Relaxed structures from a DFT study of P substituting for Ni at the Σ5 (310)[001] symmetric tilt grain boundary in fluorite NiSi2

They can include metastable forms and reference structures, such as a clean host or a free molecule. Learned potentials proposed many of the starting structures, and made any amorphous part.

A periodic cell (Ni55PSi112), relaxed in r2SCAN with the first 26 atoms held:
168
Lattice="5.3861 8.5162 0 -5.3861 8.5162 0 0 0 24.5604" pbc="T T T"
Ni -2.555 5.174 0.981
Ni 2.831 5.174 0.981
Si -3.897 9 1.099
Si 1.489 9.001 1.099
Si -1.43 9.138 1.162
Si 3.956 9.138 1.162
Ni 0.074 2.162 1.95
Ni 0.074 10.678 1.95
Ni -0.148 6.167 22.592
Ni -0.148 14.683 22.592
Si -3.992 10.443 22.722
Si 1.394 10.443 22.722
Si -1.388 10.543 22.737
Si 3.998 10.544 22.737
Si -1.474 4.523 23.595
Si -1.474 13.039 23.595
Si 1.407 4.787 23.678
Ni -2.56 8.873 23.684
Ni 2.826 8.874 23.684
Si 1.407 13.303 23.678
Ni -4.142 7.049 24.383
Si -1.248 7.027 24.362
Ni 1.244 7.049 24.383
Si 4.138 7.027 24.362
Si 0.133 2.947 24.469
Si 0.133 11.463 24.469
Si -3.951 6.646 2.027
Si 1.429 6.645 2.028
Si -1.298 6.661 2.139
Si 4.086 6.663 2.136
Si -1.294 3.992 2.629
Si 1.466 4.001 2.63
Si -1.293 12.507 2.625
Si 1.467 12.513 2.635
Ni -2.604 8.31 3.022
Ni 2.774 8.311 3.016
Ni 0.084 14.236 3.643
Ni 0.08 5.72 3.654
Si -3.973 10.011 3.677
Si -1.243 10.019 3.71
Si 1.408 10.013 3.686
Si 4.134 10.02 3.705
Ni -2.61 11.723 4.484
Ni 2.769 11.721 4.495
Si -3.982 7.412 4.579
Si -1.246 7.432 4.629
Si 1.399 7.42 4.579
Si 4.137 7.427 4.613
Si -1.28 4.874 5.321
Si 1.431 4.869 5.311
Si -1.274 13.393 5.309
Si 1.426 13.387 5.312
Ni 0.09 0.616 5.414
Ni 0.097 9.142 5.44
Si -1.283 2.308 6.187
Si 1.456 2.309 6.17
Ni 2.756 6.555 6.25
Si -1.282 10.84 6.197
Si 1.455 10.843 6.211
Ni -2.635 6.553 6.264
Ni 0.078 4.011 7
Ni 0.074 12.552 6.998
Si -3.98 8.26 7.095
Si -1.274 8.265 7.103
Si 1.419 8.259 7.112
Si 4.116 8.26 7.079
Si -1.282 5.687 7.914
Si 1.396 5.712 7.905
Ni -2.596 9.939 7.925
Ni 2.801 9.935 7.938
Si -1.282 14.211 7.913
Si 1.394 14.218 7.928
Si 1.523 3.191 8.592
Si -1.303 3.181 8.664
Si -1.246 11.679 8.704
Si 1.41 11.655 8.691
Ni 0.031 7.39 8.774
Ni 0.017 15.937 8.795
Ni -2.633 4.785 9.578
Ni 2.757 4.81 9.572
Si -3.94 9.063 9.598
Si 1.382 9.087 9.608
Si 3.966 9.031 9.798
Si -1.312 9.11 9.792
Ni 0.115 10.852 10.323
P 0.075 2.384 10.432
Si -1.415 6.586 10.433
Si -4.025 6.458 10.465
Si 1.37 6.51 10.456
Si 3.973 6.564 10.461
Si 1.396 12.483 11.339
Si 1.525 4.062 11.376
Ni -2.848 8.131 11.401
Ni 2.541 8.175 11.431
Si -1.401 12.242 11.408
Si -1.566 3.835 11.507
Ni 4.219 10.024 12.019
Ni -1.309 9.973 12.104
Si 1.1 9.956 12.135
Si -0.145 5.585 12.197
Si -4.009 9.964 12.179
Si -0.148 14.094 12.216
Ni -2.828 11.844 13.279
Ni 2.518 11.882 13.31
Si -1.489 8.011 13.39
Si 3.91 8.059 13.386
Si -3.936 7.857 13.492
Si 1.448 7.89 13.478
Ni -0.059 6.347 14.244
Si -1.421 10.37 14.325
Si 3.963 10.393 14.289
Ni -0.085 14.876 14.251
Si 1.314 10.362 14.45
Si -4.065 10.359 14.489
Si -1.473 4.517 14.926
Si 1.298 4.517 14.924
Si -1.459 13.027 14.938
Si 1.275 13.043 14.954
Ni -2.747 8.706 15.337
Ni 2.632 8.727 15.313
Ni -0.091 2.793 15.938
Ni -0.084 11.301 15.949
Si -4.134 7.012 16.014
Si -1.388 7.006 15.992
Si 1.263 7.013 16.006
Si 3.977 7.018 15.993
Ni -2.77 5.309 16.792
Ni 2.615 5.302 16.786
Si -4.137 9.591 16.925
Si -1.385 9.607 16.894
Si 1.256 9.597 16.919
Si 3.991 9.614 16.884
Si -1.433 3.636 17.61
Si 1.277 3.633 17.61
Si -1.433 12.151 17.613
Si 1.281 12.15 17.613
Ni -0.074 7.888 17.727
Ni -0.09 16.406 17.728
Si -1.447 6.195 18.499
Si 1.287 6.189 18.499
Si -1.452 14.709 18.498
Si 1.284 14.714 18.503
Ni -2.759 10.468 18.555
Ni 2.629 10.47 18.558
Ni -0.078 4.491 19.278
Ni -0.076 13.009 19.278
Si -4.116 8.76 19.404
Si -1.414 8.764 19.402
Si 1.274 8.762 19.404
Si 3.968 8.765 19.405
Si -1.397 2.822 20.204
Si 1.268 2.831 20.2
Ni -2.795 7.08 20.213
Ni 2.59 7.077 20.212
Si -1.398 11.34 20.202
Si 1.269 11.349 20.2
Si -1.438 5.359 20.971
Si 1.25 5.352 20.998
Si -1.438 13.875 20.973
Si 1.251 13.87 20.998
Ni -0.039 1.125 21.061
Ni -0.039 9.642 21.059
Ni -2.772 12.218 21.84
Ni 2.614 12.219 21.841
Si -1.415 7.944 21.882
Si 3.971 7.943 21.882
Si -4.075 7.907 22.088
Si 1.311 7.906 22.086

A periodic cell (Ni55PSi112), relaxed in r2SCAN with the first 26 atoms held:
168
Lattice="5.3861 8.5162 0 -5.3861 8.5162 0 0 0 24.5604" pbc="T T T"
Ni -2.555 5.174 0.981
Ni 2.831 5.174 0.981
Si -3.897 9 1.099
Si 1.489 9.001 1.099
Si -1.43 9.138 1.162
Si 3.956 9.138 1.162
Ni 0.074 2.162 1.95
Ni 0.074 10.678 1.95
Ni -0.148 6.167 22.592
Ni -0.148 14.683 22.592
Si -3.992 10.443 22.722
Si 1.394 10.443 22.722
Si -1.388 10.543 22.737
Si 3.998 10.544 22.737
Si -1.474 4.523 23.595
Si -1.474 13.039 23.595
Si 1.407 4.787 23.678
Ni -2.56 8.873 23.684
Ni 2.826 8.874 23.684
Si 1.407 13.303 23.678
Ni -4.142 7.049 24.383
Si -1.248 7.027 24.362
Ni 1.244 7.049 24.383
Si 4.138 7.027 24.362
Si 0.133 2.947 24.469
Si 0.133 11.463 24.469
Si -3.968 6.635 2.033
Si 1.422 6.64 2.026
Si -1.31 6.666 2.139
Si 4.084 6.656 2.144
Si -1.308 3.984 2.637
Si 1.46 3.997 2.631
Si -1.306 12.501 2.628
Si 1.457 12.51 2.64
Ni -2.631 8.31 3.025
Ni 2.769 8.308 3.013
Ni 0.07 5.711 3.648
Si -3.999 10.009 3.698
Si -1.265 10.021 3.708
Si 1.395 10.002 3.692
Si 4.12 10.02 3.712
Ni 0.067 14.215 3.671
Ni -2.634 11.726 4.497
Ni 2.746 11.711 4.51
Si -4.013 7.412 4.586
Si -1.27 7.41 4.615
Si 1.389 7.411 4.572
Si 4.118 7.422 4.622
Si -1.297 4.863 5.316
Si 1.399 4.862 5.326
Si -1.293 13.376 5.349
Ni 0.051 0.615 5.443
Ni 0.07 9.121 5.424
Si 1.395 13.358 5.35
Si -1.333 2.299 6.229
Si 1.421 2.315 6.194
Si -1.307 10.822 6.191
Si 1.42 10.821 6.221
Ni -2.664 6.535 6.257
Ni 2.737 6.556 6.253
Ni 0.038 3.992 7.008
Si -4.001 8.247 7.098
Si -1.302 8.236 7.065
Si 1.383 8.242 7.104
Si 4.071 8.272 7.119
Ni 0.039 12.488 7.064
Si -1.33 5.638 7.913
Si 1.376 5.667 7.894
Ni -2.623 9.939 7.888
Si -1.302 14.196 7.902
Si 1.364 14.19 7.918
Ni 2.718 9.942 7.977
Si 1.398 3.132 8.699
Si -1.302 3.152 8.742
Ni -0.001 7.336 8.743
Si -1.295 11.62 8.786
Si 1.354 11.63 8.789
Ni 0.015 15.904 8.765
Ni 2.738 4.798 9.535
Ni -2.696 4.803 9.599
Si 1.358 9.018 9.631
Si -4.015 9.111 9.577
Si -1.334 9.056 9.595
Si 4.043 9.104 9.778
Ni 0.112 2.333 10.348
Si 1.35 6.441 10.446
Si 3.986 6.543 10.424
Si -3.982 6.589 10.445
Si -1.414 6.57 10.456
Ni 0.026 10.73 10.53
Ni -2.748 8.335 11.343
Si -1.438 3.754 11.394
Si 1.46 3.937 11.357
Ni 2.567 8.068 11.394
Si -1.416 12.467 11.366
Si 1.412 12.49 11.371
Si 1.587 10.028 12.07
Ni 3.987 9.976 12.069
Si -0.129 5.562 12.198
P -1.114 9.691 12.185
Si -4.52 9.785 12.196
Si 0.003 14.225 12.18
Ni 2.595 11.871 13.298
Ni -2.694 12.228 13.329
Si -3.872 7.842 13.44
Si -1.481 7.798 13.422
Si 3.928 8.005 13.365
Si 1.456 7.872 13.459
Ni -0.046 6.313 14.264
Si 3.981 10.391 14.313
Si -3.95 10.567 14.314
Si -1.441 10.563 14.275
Ni 0.008 14.888 14.256
Si 1.313 10.345 14.415
Si -1.419 4.506 14.935
Si 1.342 13.048 14.929
Si 1.338 4.581 14.98
Si -1.373 13.127 14.971
Ni -2.675 8.825 15.217
Ni 2.662 8.717 15.301
Ni -0.024 2.793 15.907
Ni -0.043 11.326 15.931
Si 1.288 7.028 16.015
Si 4.034 7.042 15.986
Si -4.057 7.093 15.988
Si -1.368 7.07 15.994
Ni 2.658 5.343 16.819
Ni -2.73 5.351 16.77
Si -4.084 9.621 16.851
Si -1.353 9.635 16.869
Si 1.282 9.611 16.896
Si 4.037 9.63 16.857
Si -1.388 3.661 17.58
Si 1.313 3.652 17.6
Si -1.399 12.165 17.602
Si 1.319 12.185 17.599
Ni -0.059 7.908 17.725
Ni -0.034 16.434 17.703
Si -1.423 6.212 18.504
Si 1.31 6.216 18.51
Ni -2.734 10.48 18.533
Ni 2.664 10.495 18.524
Si -1.409 14.744 18.507
Si 1.312 14.724 18.488
Ni -0.052 4.503 19.268
Ni -0.052 13.02 19.269
Si -4.089 8.785 19.389
Si -1.402 8.775 19.396
Si 1.298 8.787 19.391
Si 3.999 8.782 19.383
Si -1.379 2.836 20.196
Si 1.286 2.834 20.186
Ni -2.783 7.088 20.208
Ni 2.612 7.104 20.213
Si -1.38 11.35 20.193
Si 1.291 11.354 20.185
Si -1.427 5.361 20.965
Si 1.267 5.368 20.995
Si -1.425 13.881 20.963
Si 1.263 13.879 20.998
Ni -0.027 1.132 21.054
Ni -0.026 9.649 21.051
Ni -2.764 12.221 21.832
Ni 2.622 12.219 21.835
Si -1.404 7.952 21.88
Si 3.984 7.956 21.884
Si -4.07 7.907 22.082
Si 1.319 7.908 22.087
